Relaxed structures from a DFT study of these cases:
- tricarbonyl(trimethylenemethane)ruthenium adsorbed on a full inhibitor layer of thiophene (bound by thiophene → C4H3S* + ½ H2; 3.9 per nm²) on bare TiN(100)
- the reaction Ru(tmm)(CO)3 → Ru(tmm)(CO)2* + CO* (Ru(tmm)(CO)3 = tricarbonyl(trimethylenemethane)ruthenium) at a full inhibitor layer of thiophene (bound by thiophene → C4H3S* + ½ H2; 3.9 per nm²) on bare TiN(100)
- the reaction [C4H3S]* + Ru(tmm)(CO)3 → [C4H3S]Ru(tmm)(CO)2* + CO (Ru(tmm)(CO)3 = tricarbonyl(trimethylenemethane)ruthenium) at a full inhibitor layer of thiophene (bound by thiophene → C4H3S* + ½ H2; 3.9 per nm²) on bare TiN(100)
- tricarbonyl(trimethylenemethane)ruthenium adsorbed on a full inhibitor layer of thiophene (bound by thiophene → C4H3S* + ½ H2; 3.9 per nm²), less one molecule per cell, on bare TiN(100)
- the reaction [C4H3S]* + Ru(tmm)(CO)3 → [C4H3S]Ru(tmm)(CO)2* + CO (Ru(tmm)(CO)3 = tricarbonyl(trimethylenemethane)ruthenium) at a full inhibitor layer of thiophene (bound by thiophene → C4H3S* + ½ H2; 3.9 per nm²), less one molecule per cell, on bare TiN(100)
- the reaction Ru(tmm)(CO)3 → Ru(tmm)(CO)2* + CO* (Ru(tmm)(CO)3 = tricarbonyl(trimethylenemethane)ruthenium) at a full inhibitor layer of thiophene (bound by thiophene → C4H3S* + ½ H2; 3.9 per nm²), less one molecule per cell, on bare TiN(100)

They can include metastable forms and reference structures, such as a clean host or a free molecule. Learned potentials proposed many of the starting structures, and made any amorphous part.

A slab (C35H27N80O3RuS7Ti80), relaxed in r2SCAN+rVV10 with the first 80 atoms held:
233
Lattice="13.3585 0 0 0 13.3585 0 0 0 30" pbc="T T F"
N 0 0 6
N 6.679 0 6
Ti 4.676 0.668 6
Ti 11.355 0.668 6
N 2.672 1.336 6
N 9.351 1.336 6
Ti 0.668 2.004 6
Ti 7.347 2.004 6
N 5.343 2.672 6
N 12.023 2.672 6
Ti 3.34 3.34 6
Ti 10.019 3.34 6
N 1.336 4.008 6
N 8.015 4.008 6
Ti 6.011 4.676 6
Ti 12.691 4.676 6
N 4.008 5.343 6
N 10.687 5.343 6
Ti 2.004 6.011 6
Ti 8.683 6.011 6
N 0 6.679 6
N 6.679 6.679 6
Ti 4.676 7.347 6
Ti 11.355 7.347 6
N 2.672 8.015 6
N 9.351 8.015 6
Ti 0.668 8.683 6
Ti 7.347 8.683 6
N 5.343 9.351 6
N 12.023 9.351 6
Ti 3.34 10.019 6
Ti 10.019 10.019 6
N 1.336 10.687 6
N 8.015 10.687 6
Ti 6.011 11.355 6
Ti 12.691 11.355 6
N 4.008 12.023 6
N 10.687 12.023 6
Ti 2.004 12.691 6
Ti 8.683 12.691 6
Ti 0 0 8.112
Ti 6.679 0 8.112
N 4.676 0.668 8.112
N 11.355 0.668 8.112
Ti 2.672 1.336 8.112
Ti 9.351 1.336 8.112
N 0.668 2.004 8.112
N 7.347 2.004 8.112
Ti 5.343 2.672 8.112
Ti 12.023 2.672 8.112
N 3.34 3.34 8.112
N 10.019 3.34 8.112
Ti 1.336 4.008 8.112
Ti 8.015 4.008 8.112
N 6.011 4.676 8.112
N 12.691 4.676 8.112
Ti 4.008 5.343 8.112
Ti 10.687 5.343 8.112
N 2.004 6.011 8.112
N 8.683 6.011 8.112
Ti 0 6.679 8.112
Ti 6.679 6.679 8.112
N 4.676 7.347 8.112
N 11.355 7.347 8.112
Ti 2.672 8.015 8.112
Ti 9.351 8.015 8.112
N 0.668 8.683 8.112
N 7.347 8.683 8.112
Ti 5.343 9.351 8.112
Ti 12.023 9.351 8.112
N 3.34 10.019 8.112
N 10.019 10.019 8.112
Ti 1.336 10.687 8.112
Ti 8.015 10.687 8.112
N 6.011 11.355 8.112
N 12.691 11.355 8.112
Ti 4.008 12.023 8.112
Ti 10.687 12.023 8.112
N 2.004 12.691 8.112
N 8.683 12.691 8.112
N 6.679 0.001 10.243
Ti 4.678 0.693 10.215
N 2.671 1.338 10.245
Ti 0.661 1.985 10.246
Ti 7.346 2.025 10.236
N 5.347 2.678 10.249
N 12.025 2.675 10.243
Ti 3.355 3.333 10.238
Ti 10.011 3.299 10.247
N 1.342 4.002 10.242
N 8.02 4.012 10.249
Ti 6.016 4.674 10.239
Ti 12.701 4.68 10.239
N 10.682 5.34 10.249
Ti 1.994 6.026 10.207
Ti 8.654 6.023 10.235
Ti 4.709 7.355 10.244
Ti 11.374 7.368 10.217
N 2.671 8.013 10.245
N 9.348 8.016 10.247
Ti 0.637 8.686 10.23
Ti 7.323 8.672 10.24
N 5.34 9.349 10.243
Ti 3.346 9.992 10.231
Ti 10.023 10.01 10.234
N 1.336 10.685 10.244
Ti 6.012 11.326 10.215
Ti 12.685 11.356 10.243
N 4.002 12.022 10.24
Ti 1.976 12.705 10.223
Ti 8.697 12.724 10.233
Ti 11.372 0.674 10.254
N 9.355 1.336 10.253
N 4.012 5.347 10.253
N 0.001 6.679 10.253
N 6.679 6.674 10.259
N 12.015 9.361 10.251
N 8.018 10.69 10.251
N 10.685 12.025 10.258
N 13.353 13.353 10.26
Ti 6.673 0.019 12.236
Ti 10.693 5.332 12.231
N 2.04 5.991 12.208
Ti 4.018 12.006 12.226
N 4.675 0.633 12.28
Ti 2.683 1.336 12.298
Ti 12.033 2.672 12.296
N 3.338 3.354 12.325
Ti 1.333 4.017 12.271
Ti 8.017 3.996 12.301
N 5.999 4.667 12.325
Ti 4.013 5.358 12.289
N 8.706 6.014 12.301
N 11.364 7.329 12.294
Ti 2.646 8.01 12.285
Ti 9.359 8.02 12.29
N 0.653 8.702 12.329
N 7.351 8.681 12.338
N 9.988 10.038 12.308
Ti 1.334 10.687 12.278
Ti 7.99 10.695 12.283
N 12.674 11.336 12.343
N 6.003 11.392 12.283
Ti 10.682 12.021 12.281
N 2.023 12.694 12.284
N 8.668 12.685 12.321
N 11.38 0.659 12.35
N 0.682 2.009 12.365
N 7.337 2.006 12.362
N 10.021 3.346 12.382
N 12.693 4.69 12.357
Ti 13.339 6.694 12.389
N 4.685 7.347 12.367
Ti 5.313 9.332 12.435
N 3.328 10.015 12.361
Ti 0.018 0.001 12.482
Ti 9.341 1.341 12.467
Ti 5.339 2.692 12.455
Ti 6.703 6.699 12.499
Ti 12.03 9.352 12.468
C 0.992 6.645 14.423
C 4.988 2.279 14.536
O 12.214 2.797 14.519
C 11.517 9.11 14.549
C 5.566 9.706 14.536
C 9.399 1.032 14.603
C 7.007 6.353 14.633
H 1.941 8.586 14.646
C 0.362 12.932 14.612
C 2.06 7.504 14.689
S 10.331 7.859 14.847
S 3.317 1.938 14.917
S 7.924 4.903 14.883
S 1.536 5.04 14.908
S 1.597 11.723 14.861
C 3.293 6.876 15.028
S 7.205 10.067 14.957
C 3.23 5.509 15.076
S 9.597 12.746 15.102
H 4.206 7.425 15.205
C 5.753 1.633 15.482
H 6.838 1.666 15.468
H 3.973 4.822 15.461
C 12.228 2.642 15.648
H 3.697 9.991 15.585
C 4.775 10.111 15.591
C 9.49 1.814 15.739
H 9.428 2.895 15.7
C 11.532 9.91 15.666
H 12.168 10.782 15.739
C 13.141 13.135 15.845
C 6.522 6.712 15.877
H 12.307 0.448 16.001
H 11.552 5.548 16.03
H 5.966 7.627 16.041
C 3.672 0.919 16.262
C 9.858 8.451 16.389
C 5.021 0.891 16.459
H 12.964 7.567 16.455
C 6.818 10.801 16.464
C 1.276 11.486 16.534
C 7.55 4.731 16.552
C 10.63 9.53 16.707
C 5.472 10.706 16.682
C 9.828 13.115 16.761
H 2.882 0.487 16.858
C 6.816 5.816 16.942
C 0.306 12.363 16.924
C 9.713 1.107 16.952
C 11.854 5.172 17.001
H 9.117 7.936 16.982
H 7.916 3.907 17.143
H 1.847 10.795 17.135
H 7.583 11.194 17.115
H 5.488 0.358 17.278
Ru 0.744 5.032 17.301
H 11.303 4.321 17.384
C 13.221 7.135 17.414
H 10.008 12.346 17.496
C 0.957 3.191 17.649
H 4.995 11.048 17.592
H 10.576 10.024 17.671
H 9.798 1.578 17.925
C 12.426 6.083 17.939
H 13.329 12.464 17.949
O 1.048 2.104 18.019
C 2.423 5.513 18.002
H 6.494 5.972 17.965
H 0.406 7.772 18.102
O 3.398 5.856 18.508
C 12.974 5.442 19.106
H 12.465 4.574 19.508
H 0.149 6.048 19.829

A slab (C34H27N80O2RuS7Ti80), relaxed in r2SCAN+rVV10 with the first 80 atoms held:
231
Lattice="13.3585 0 0 0 13.3585 0 0 0 30" pbc="T T F"
N 0 0 6
N 6.679 0 6
Ti 4.676 0.668 6
Ti 11.355 0.668 6
N 2.672 1.336 6
N 9.351 1.336 6
Ti 0.668 2.004 6
Ti 7.347 2.004 6
N 5.343 2.672 6
N 12.023 2.672 6
Ti 3.34 3.34 6
Ti 10.019 3.34 6
N 1.336 4.008 6
N 8.015 4.008 6
Ti 6.011 4.676 6
Ti 12.691 4.676 6
N 4.008 5.343 6
N 10.687 5.343 6
Ti 2.004 6.011 6
Ti 8.683 6.011 6
N 0 6.679 6
N 6.679 6.679 6
Ti 4.676 7.347 6
Ti 11.355 7.347 6
N 2.672 8.015 6
N 9.351 8.015 6
Ti 0.668 8.683 6
Ti 7.347 8.683 6
N 5.343 9.351 6
N 12.023 9.351 6
Ti 3.34 10.019 6
Ti 10.019 10.019 6
N 1.336 10.687 6
N 8.015 10.687 6
Ti 6.011 11.355 6
Ti 12.691 11.355 6
N 4.008 12.023 6
N 10.687 12.023 6
Ti 2.004 12.691 6
Ti 8.683 12.691 6
Ti 0 0 8.112
Ti 6.679 0 8.112
N 4.676 0.668 8.112
N 11.355 0.668 8.112
Ti 2.672 1.336 8.112
Ti 9.351 1.336 8.112
N 0.668 2.004 8.112
N 7.347 2.004 8.112
Ti 5.343 2.672 8.112
Ti 12.023 2.672 8.112
N 3.34 3.34 8.112
N 10.019 3.34 8.112
Ti 1.336 4.008 8.112
Ti 8.015 4.008 8.112
N 6.011 4.676 8.112
N 12.691 4.676 8.112
Ti 4.008 5.343 8.112
Ti 10.687 5.343 8.112
N 2.004 6.011 8.112
N 8.683 6.011 8.112
Ti 0 6.679 8.112
Ti 6.679 6.679 8.112
N 4.676 7.347 8.112
N 11.355 7.347 8.112
Ti 2.672 8.015 8.112
Ti 9.351 8.015 8.112
N 0.668 8.683 8.112
N 7.347 8.683 8.112
Ti 5.343 9.351 8.112
Ti 12.023 9.351 8.112
N 3.34 10.019 8.112
N 10.019 10.019 8.112
Ti 1.336 10.687 8.112
Ti 8.015 10.687 8.112
N 6.011 11.355 8.112
N 12.691 11.355 8.112
Ti 4.008 12.023 8.112
Ti 10.687 12.023 8.112
N 2.004 12.691 8.112
N 8.683 12.691 8.112
N 6.678 0.001 10.245
Ti 4.676 0.694 10.22
Ti 11.37 0.664 10.235
N 2.674 1.338 10.247
N 9.353 1.335 10.247
Ti 0.674 1.984 10.239
Ti 7.346 2.023 10.234
Ti 3.352 3.335 10.242
Ti 9.997 3.303 10.234
N 1.343 4.002 10.242
N 8.017 4.013 10.247
Ti 6.018 4.673 10.241
Ti 12.707 4.688 10.241
N 10.683 5.339 10.249
Ti 1.998 6.024 10.206
Ti 8.656 6.025 10.235
Ti 4.708 7.356 10.245
Ti 11.373 7.367 10.215
N 2.671 8.015 10.247
N 9.347 8.016 10.248
Ti 0.638 8.681 10.231
Ti 7.323 8.672 10.241
N 5.34 9.35 10.244
N 12.015 9.359 10.248
Ti 3.347 9.994 10.233
Ti 10.021 10.009 10.232
N 1.337 10.685 10.248
Ti 6.012 11.326 10.216
Ti 12.688 11.354 10.237
N 4.002 12.022 10.243
Ti 1.977 12.707 10.226
Ti 8.693 12.725 10.235
N 5.347 2.678 10.25
N 12.025 2.675 10.253
N 4.015 5.348 10.253
N 0.002 6.679 10.254
N 6.679 6.674 10.26
N 8.018 10.69 10.254
N 10.683 12.022 10.254
N 13.355 13.353 10.252
Ti 6.676 0.019 12.239
Ti 10.697 5.329 12.234
N 2.045 5.995 12.196
Ti 4.018 12.007 12.23
N 4.677 0.633 12.285
N 11.379 0.661 12.337
Ti 2.683 1.333 12.303
Ti 12.024 2.667 12.252
N 3.34 3.352 12.326
Ti 1.328 4.009 12.281
Ti 8.018 3.993 12.3
N 6 4.666 12.325
Ti 4.018 5.36 12.294
N 8.708 6.014 12.295
N 11.366 7.327 12.289
Ti 2.643 8.013 12.295
Ti 9.362 8.02 12.293
N 0.652 8.706 12.327
N 7.352 8.68 12.34
N 9.987 10.039 12.304
Ti 1.331 10.692 12.276
Ti 7.992 10.695 12.286
N 12.67 11.334 12.331
N 6.006 11.392 12.285
Ti 10.681 12.019 12.263
N 2.022 12.692 12.299
N 8.674 12.687 12.345
N 0.668 2.013 12.383
N 7.34 2.004 12.356
N 10.029 3.342 12.376
N 12.688 4.676 12.388
Ti 13.338 6.693 12.387
N 4.688 7.349 12.365
Ti 5.312 9.333 12.437
N 3.325 10.017 12.367
Ti 0.011 0.013 12.469
Ti 9.352 1.34 12.467
Ti 5.34 2.692 12.459
Ti 6.704 6.698 12.503
Ti 12.032 9.351 12.465
C 1.039 6.667 14.379
C 5.006 2.292 14.542
C 11.506 9.108 14.532
C 5.561 9.714 14.536
C 9.465 1.169 14.596
C 7.021 6.333 14.633
C 0.259 12.969 14.578
C 2.082 7.547 14.69
H 1.931 8.625 14.706
S 1.619 5.06 14.819
S 3.337 1.95 14.925
S 7.964 4.894 14.853
S 10.346 7.839 14.851
C 3.301 5.563 15.015
C 3.322 6.934 15.026
S 7.208 10.013 14.977
S 1.477 11.782 14.953
H 11.827 4.669 15.172
H 4.217 7.502 15.238
S 9.27 12.964 15.308
H 9.97 3.104 15.427
H 4.051 4.886 15.405
C 5.774 1.669 15.502
H 6.86 1.714 15.492
H 13.203 2.625 15.545
C 9.774 2.055 15.611
C 11.48 9.952 15.615
H 3.69 10.059 15.568
C 4.772 10.136 15.586
H 12.085 10.845 15.661
C 12.933 13.219 15.745
H 12.099 0.55 15.791
C 6.554 6.672 15.889
H 5.991 7.578 16.075
C 11.873 4.858 16.242
C 3.695 0.956 16.287
C 9.837 8.475 16.367
C 5.045 0.938 16.488
C 7.63 4.7 16.525
C 6.83 10.732 16.492
C 13.216 2.872 16.602
H 11.236 5.651 16.611
C 1.036 11.619 16.608
C 10.573 9.588 16.655
C 5.479 10.688 16.693
C 9.586 0.139 16.906
H 2.91 0.517 16.884
C 9.832 1.487 16.912
C 6.888 5.77 16.94
C 0.024 12.495 16.889
Ru 0.629 4.919 17.013
H 9.089 7.971 16.96
C 12.258 3.797 17.113
H 8.029 3.875 17.094
H 7.6 11.073 17.166
H 5.512 0.422 17.317
H 0.247 2.101 17.253
H 1.544 10.936 17.271
C 0.704 6.753 17.491
H 10.482 10.131 17.59
H 5.003 11.031 17.604
H 9.574 12.819 17.746
H 10.059 2.048 17.81
O 0.716 7.856 17.815
C 2.216 4.418 17.905
H 12.956 12.608 17.879
H 6.591 5.913 17.972
O 3.155 4.074 18.474
C 12.511 4.211 18.468
H 11.901 4.999 18.894
H 12.901 3.483 19.17

A slab (C31H24N80O3RuS6Ti80), relaxed in r2SCAN+rVV10 with the first 80 atoms held:
225
Lattice="13.3585 0 0 0 13.3585 0 0 0 27.5" pbc="T T F"
N 0 0 6
N 6.679 0 6
Ti 4.676 0.668 6
Ti 11.355 0.668 6
N 2.672 1.336 6
N 9.351 1.336 6
Ti 0.668 2.004 6
Ti 7.347 2.004 6
N 5.343 2.672 6
N 12.023 2.672 6
Ti 3.34 3.34 6
Ti 10.019 3.34 6
N 1.336 4.008 6
N 8.015 4.008 6
Ti 6.011 4.676 6
Ti 12.691 4.676 6
N 4.008 5.343 6
N 10.687 5.343 6
Ti 2.004 6.011 6
Ti 8.683 6.011 6
N 0 6.679 6
N 6.679 6.679 6
Ti 4.676 7.347 6
Ti 11.355 7.347 6
N 2.672 8.015 6
N 9.351 8.015 6
Ti 0.668 8.683 6
Ti 7.347 8.683 6
N 5.343 9.351 6
N 12.023 9.351 6
Ti 3.34 10.019 6
Ti 10.019 10.019 6
N 1.336 10.687 6
N 8.015 10.687 6
Ti 6.011 11.355 6
Ti 12.691 11.355 6
N 4.008 12.023 6
N 10.687 12.023 6
Ti 2.004 12.691 6
Ti 8.683 12.691 6
Ti 0 0 8.112
Ti 6.679 0 8.112
N 4.676 0.668 8.112
N 11.355 0.668 8.112
Ti 2.672 1.336 8.112
Ti 9.351 1.336 8.112
N 0.668 2.004 8.112
N 7.347 2.004 8.112
Ti 5.343 2.672 8.112
Ti 12.023 2.672 8.112
N 3.34 3.34 8.112
N 10.019 3.34 8.112
Ti 1.336 4.008 8.112
Ti 8.015 4.008 8.112
N 6.011 4.676 8.112
N 12.691 4.676 8.112
Ti 4.008 5.343 8.112
Ti 10.687 5.343 8.112
N 2.004 6.011 8.112
N 8.683 6.011 8.112
Ti 0 6.679 8.112
Ti 6.679 6.679 8.112
N 4.676 7.347 8.112
N 11.355 7.347 8.112
Ti 2.672 8.015 8.112
Ti 9.351 8.015 8.112
N 0.668 8.683 8.112
N 7.347 8.683 8.112
Ti 5.343 9.351 8.112
Ti 12.023 9.351 8.112
N 3.34 10.019 8.112
N 10.019 10.019 8.112
Ti 1.336 10.687 8.112
Ti 8.015 10.687 8.112
N 6.011 11.355 8.112
N 12.691 11.355 8.112
Ti 4.008 12.023 8.112
Ti 10.687 12.023 8.112
N 2.004 12.691 8.112
N 8.683 12.691 8.112
N 0.001 0.005 10.246
Ti 4.677 0.687 10.218
Ti 11.363 0.666 10.23
N 2.673 1.336 10.246
N 9.353 1.341 10.248
Ti 0.673 1.991 10.239
Ti 7.348 2.02 10.236
N 5.344 2.671 10.242
Ti 3.347 3.325 10.23
Ti 9.999 3.318 10.25
N 1.338 4.004 10.248
Ti 6.024 4.664 10.225
Ti 12.696 4.699 10.235
N 4.008 5.349 10.248
Ti 1.98 6.014 10.218
N 0 6.681 10.245
Ti 11.375 7.336 10.235
Ti 4.715 7.368 10.235
N 2.673 8.013 10.245
Ti 0.643 8.675 10.237
Ti 7.315 8.669 10.228
N 5.34 9.351 10.247
N 12.021 9.358 10.239
Ti 3.352 10.009 10.215
Ti 10.026 10.012 10.234
N 1.338 10.685 10.244
N 8.021 10.688 10.245
Ti 6.008 11.319 10.221
Ti 12.701 11.378 10.218
N 4.005 12.025 10.244
N 10.686 12.023 10.244
Ti 1.986 12.707 10.231
Ti 8.695 12.732 10.222
N 6.678 13.356 10.245
N 12.023 2.678 10.253
N 8.018 4.011 10.255
N 10.677 5.338 10.253
Ti 8.662 6.015 10.25
N 6.679 6.671 10.258
N 9.349 8.013 10.252
Ti 6.678 0.01 12.24
Ti 12.021 2.661 12.248
Ti 4.018 5.339 12.238
Ti 2.665 8.017 12.238
Ti 9.352 8.022 12.247
Ti 8.014 10.69 12.232
Ti 4.019 12.007 12.24
Ti 10.691 12.028 12.244
N 4.678 0.628 12.274
N 11.375 0.663 12.341
Ti 2.677 1.336 12.3
N 3.335 3.358 12.329
Ti 1.332 4.025 12.289
Ti 8.009 3.997 12.311
N 5.985 4.643 12.274
N 12.682 4.669 12.328
Ti 10.696 5.34 12.291
N 2.041 6.016 12.282
N 8.69 6.023 12.344
Ti 12.027 9.361 12.278
N 3.311 10.026 12.291
Ti 1.336 10.695 12.277
N 12.68 11.348 12.283
N 6.026 11.366 12.326
N 2.025 12.693 12.315
N 8.68 12.681 12.336
N 0.666 2.013 12.373
N 7.336 2 12.357
Ti 5.337 2.677 12.437
N 10.024 3.338 12.385
Ti 13.349 6.701 12.419
N 4.664 7.349 12.38
N 11.352 7.359 12.365
N 0.676 8.691 12.363
N 7.349 8.687 12.379
N 10.011 10.029 12.375
Ti 0.015 0.014 12.458
Ti 9.352 1.334 12.461
Ti 6.669 6.697 12.457
Ti 5.338 9.361 12.464
C 4.987 2.241 14.515
C 0.431 6.398 14.534
C 9.392 1.154 14.606
O 10.755 5.5 14.644
C 6.609 6.092 14.552
O 12.136 9.545 14.561
C 4.984 9.706 14.555
C 0.169 12.903 14.56
S 3.316 1.968 14.926
S 0.747 4.73 14.931
S 7.759 4.847 14.94
S 1.368 11.698 14.951
H 3.573 8.168 15.136
H 7.826 8.18 15.16
H 8.665 9.831 15.196
C 11.526 8.933 15.328
H 6.829 1.611 15.444
H 10.053 3.054 15.405
C 10.563 6.39 15.355
H 1.085 8.247 15.443
C 4.108 9.07 15.414
S 5.537 11.137 15.354
S 8.955 13.015 15.358
C 5.745 1.61 15.475
C 1.1 7.16 15.468
C 9.732 2.039 15.614
C 5.658 6.063 15.552
H 4.82 6.743 15.568
C 12.679 13.001 15.641
H 11.839 0.328 15.657
C 8.499 8.866 15.665
C 3.654 1.004 16.314
C 1.802 5.08 16.251
C 6.964 4.318 16.37
C 1.854 6.429 16.439
Ru 10.4 7.934 16.445
C 5.006 0.948 16.499
C 0.685 11.307 16.484
C 5.863 5.095 16.577
C 3.943 9.682 16.682
C 12.971 12.12 16.725
H 2.257 4.294 16.834
C 4.672 10.835 16.803
H 2.863 0.591 16.922
C 9.628 1.524 16.935
C 9.208 0.22 16.959
H 7.364 3.52 16.975
C 8.609 8.799 17.09
H 1.147 10.584 17.138
H 7.895 6.751 17.174
H 2.415 6.889 17.244
H 9.797 10.614 17.189
H 5.472 0.444 17.338
H 5.214 4.982 17.438
H 3.314 9.292 17.474
C 8.537 7.486 17.645
H 4.728 11.502 17.649
C 9.604 9.655 17.654
H 12.412 12.103 17.653
H 9.855 2.093 17.829
C 11.699 7.37 17.753
H 9.035 12.949 17.818
O 12.464 7.07 18.544
H 8.732 7.356 18.703
H 9.827 9.576 18.712

A slab (C31H24N80O3RuS6Ti80), relaxed in r2SCAN+rVV10 with the first 80 atoms held:
225
Lattice="13.3585 0 0 0 13.3585 0 0 0 27.5" pbc="T T F"
N 0 0 6
N 6.679 0 6
Ti 4.676 0.668 6
Ti 11.355 0.668 6
N 2.672 1.336 6
N 9.351 1.336 6
Ti 0.668 2.004 6
Ti 7.347 2.004 6
N 5.343 2.672 6
N 12.023 2.672 6
Ti 3.34 3.34 6
Ti 10.019 3.34 6
N 1.336 4.008 6
N 8.015 4.008 6
Ti 6.011 4.676 6
Ti 12.691 4.676 6
N 4.008 5.343 6
N 10.687 5.343 6
Ti 2.004 6.011 6
Ti 8.683 6.011 6
N 0 6.679 6
N 6.679 6.679 6
Ti 4.676 7.347 6
Ti 11.355 7.347 6
N 2.672 8.015 6
N 9.351 8.015 6
Ti 0.668 8.683 6
Ti 7.347 8.683 6
N 5.343 9.351 6
N 12.023 9.351 6
Ti 3.34 10.019 6
Ti 10.019 10.019 6
N 1.336 10.687 6
N 8.015 10.687 6
Ti 6.011 11.355 6
Ti 12.691 11.355 6
N 4.008 12.023 6
N 10.687 12.023 6
Ti 2.004 12.691 6
Ti 8.683 12.691 6
Ti 0 0 8.112
Ti 6.679 0 8.112
N 4.676 0.668 8.112
N 11.355 0.668 8.112
Ti 2.672 1.336 8.112
Ti 9.351 1.336 8.112
N 0.668 2.004 8.112
N 7.347 2.004 8.112
Ti 5.343 2.672 8.112
Ti 12.023 2.672 8.112
N 3.34 3.34 8.112
N 10.019 3.34 8.112
Ti 1.336 4.008 8.112
Ti 8.015 4.008 8.112
N 6.011 4.676 8.112
N 12.691 4.676 8.112
Ti 4.008 5.343 8.112
Ti 10.687 5.343 8.112
N 2.004 6.011 8.112
N 8.683 6.011 8.112
Ti 0 6.679 8.112
Ti 6.679 6.679 8.112
N 4.676 7.347 8.112
N 11.355 7.347 8.112
Ti 2.672 8.015 8.112
Ti 9.351 8.015 8.112
N 0.668 8.683 8.112
N 7.347 8.683 8.112
Ti 5.343 9.351 8.112
Ti 12.023 9.351 8.112
N 3.34 10.019 8.112
N 10.019 10.019 8.112
Ti 1.336 10.687 8.112
Ti 8.015 10.687 8.112
N 6.011 11.355 8.112
N 12.691 11.355 8.112
Ti 4.008 12.023 8.112
Ti 10.687 12.023 8.112
N 2.004 12.691 8.112
N 8.683 12.691 8.112
N 0.001 0.005 10.247
Ti 4.672 0.678 10.221
Ti 11.36 0.668 10.23
N 2.671 1.335 10.249
N 9.353 1.341 10.247
Ti 0.671 1.99 10.239
Ti 7.348 2.018 10.234
N 5.343 2.667 10.237
Ti 3.348 3.325 10.229
Ti 10.002 3.318 10.249
Ti 6.023 4.664 10.219
Ti 12.694 4.701 10.237
N 4.008 5.349 10.246
Ti 1.982 6.015 10.218
Ti 8.665 6.015 10.248
N 0.002 6.682 10.244
Ti 11.376 7.335 10.235
Ti 4.713 7.369 10.235
N 9.349 8.013 10.25
Ti 0.647 8.676 10.239
Ti 7.316 8.669 10.227
N 12.022 9.358 10.238
Ti 3.355 10.016 10.229
Ti 10.028 10.011 10.232
N 1.341 10.685 10.249
N 8.02 10.689 10.243
Ti 5.999 11.322 10.221
Ti 12.703 11.379 10.218
N 4.002 12.024 10.246
N 10.687 12.023 10.243
Ti 1.992 12.703 10.242
Ti 8.694 12.731 10.22
N 6.678 13.355 10.242
N 12.023 2.679 10.253
N 1.337 4.005 10.25
N 8.019 4.01 10.256
N 10.678 5.338 10.253
N 6.68 6.67 10.252
N 2.675 8.016 10.251
N 5.34 9.351 10.253
Ti 6.682 0.011 12.235
Ti 12.02 2.663 12.249
Ti 4.019 5.334 12.238
Ti 2.673 8.017 12.248
Ti 9.349 8.021 12.244
Ti 8.019 10.69 12.229
Ti 10.691 12.028 12.242
N 4.678 0.632 12.273
N 11.368 0.667 12.341
Ti 2.67 1.339 12.3
N 3.334 3.359 12.322
Ti 1.328 4.03 12.285
Ti 8.008 4.002 12.303
N 5.99 4.632 12.256
N 12.684 4.673 12.337
Ti 10.696 5.34 12.291
N 2.044 6.013 12.279
Ti 12.023 9.362 12.274
N 3.319 10.02 12.317
Ti 1.333 10.698 12.283
N 12.678 11.346 12.278
N 6.033 11.367 12.298
Ti 4.015 12.013 12.281
N 2.017 12.696 12.337
N 8.679 12.68 12.328
N 0.663 2.016 12.375
N 7.334 2.001 12.354
Ti 5.341 2.668 12.426
N 10.022 3.339 12.388
N 8.687 6.021 12.352
Ti 6.665 6.69 12.43
Ti 13.351 6.707 12.413
N 4.668 7.35 12.378
N 11.352 7.359 12.363
N 0.676 8.694 12.357
N 7.354 8.683 12.376
N 10.011 10.028 12.374
Ti 0.006 0.017 12.457
Ti 9.35 1.333 12.46
Ti 5.362 9.354 12.478
C 4.973 2.258 14.504
C 6.464 6.033 14.493
C 0.476 6.478 14.523
C 9.317 1.132 14.605
O 10.754 5.479 14.649
O 12.113 9.527 14.554
C 5.192 9.821 14.592
C 0.057 12.913 14.565
S 3.294 2.092 14.931
S 4.886 11.506 14.921
S 0.739 4.825 14.999
S 1.241 11.71 14.983
S 7.708 4.961 15.052
H 4.43 6.352 15.176
H 7.811 8.101 15.212
H 8.618 9.763 15.206
C 5.381 5.852 15.331
H 1.225 8.351 15.308
C 11.514 8.912 15.327
S 8.82 12.997 15.332
H 9.965 3.019 15.44
C 10.567 6.364 15.37
C 1.2 7.268 15.393
H 6.79 1.634 15.482
C 5.707 1.673 15.509
H 11.707 0.346 15.629
C 9.62 2.009 15.631
C 12.542 13.013 15.628
C 8.48 8.804 15.696
C 4.872 9.131 15.741
H 5.018 8.066 15.831
C 1.817 5.209 16.29
C 3.596 1.248 16.4
C 6.815 4.367 16.399
C 5.586 4.955 16.42
C 1.937 6.564 16.394
Ru 10.407 7.909 16.46
C 4.257 11.242 16.5
C 0.531 11.321 16.503
C 4.946 1.139 16.587
C 12.812 12.135 16.719
C 4.358 9.917 16.81
C 9.01 0.193 16.944
C 9.449 1.491 16.944
H 2.243 4.439 16.915
H 2.787 0.935 17.044
H 7.232 3.638 17.074
C 8.616 8.763 17.119
H 3.918 12.056 17.116
H 4.839 4.738 17.174
H 2.532 7.05 17.159
H 0.976 10.594 17.165
H 9.786 10.593 17.167
H 7.927 6.709 17.255
H 5.392 0.682 17.464
H 12.233 12.121 17.636
C 11.742 7.368 17.741
C 8.569 7.46 17.699
C 9.611 9.639 17.652
H 9.648 2.052 17.849
H 4.089 9.516 17.781
H 8.788 12.92 17.791
O 12.537 7.075 18.504
H 9.853 9.582 18.706
H 8.783 7.353 18.756
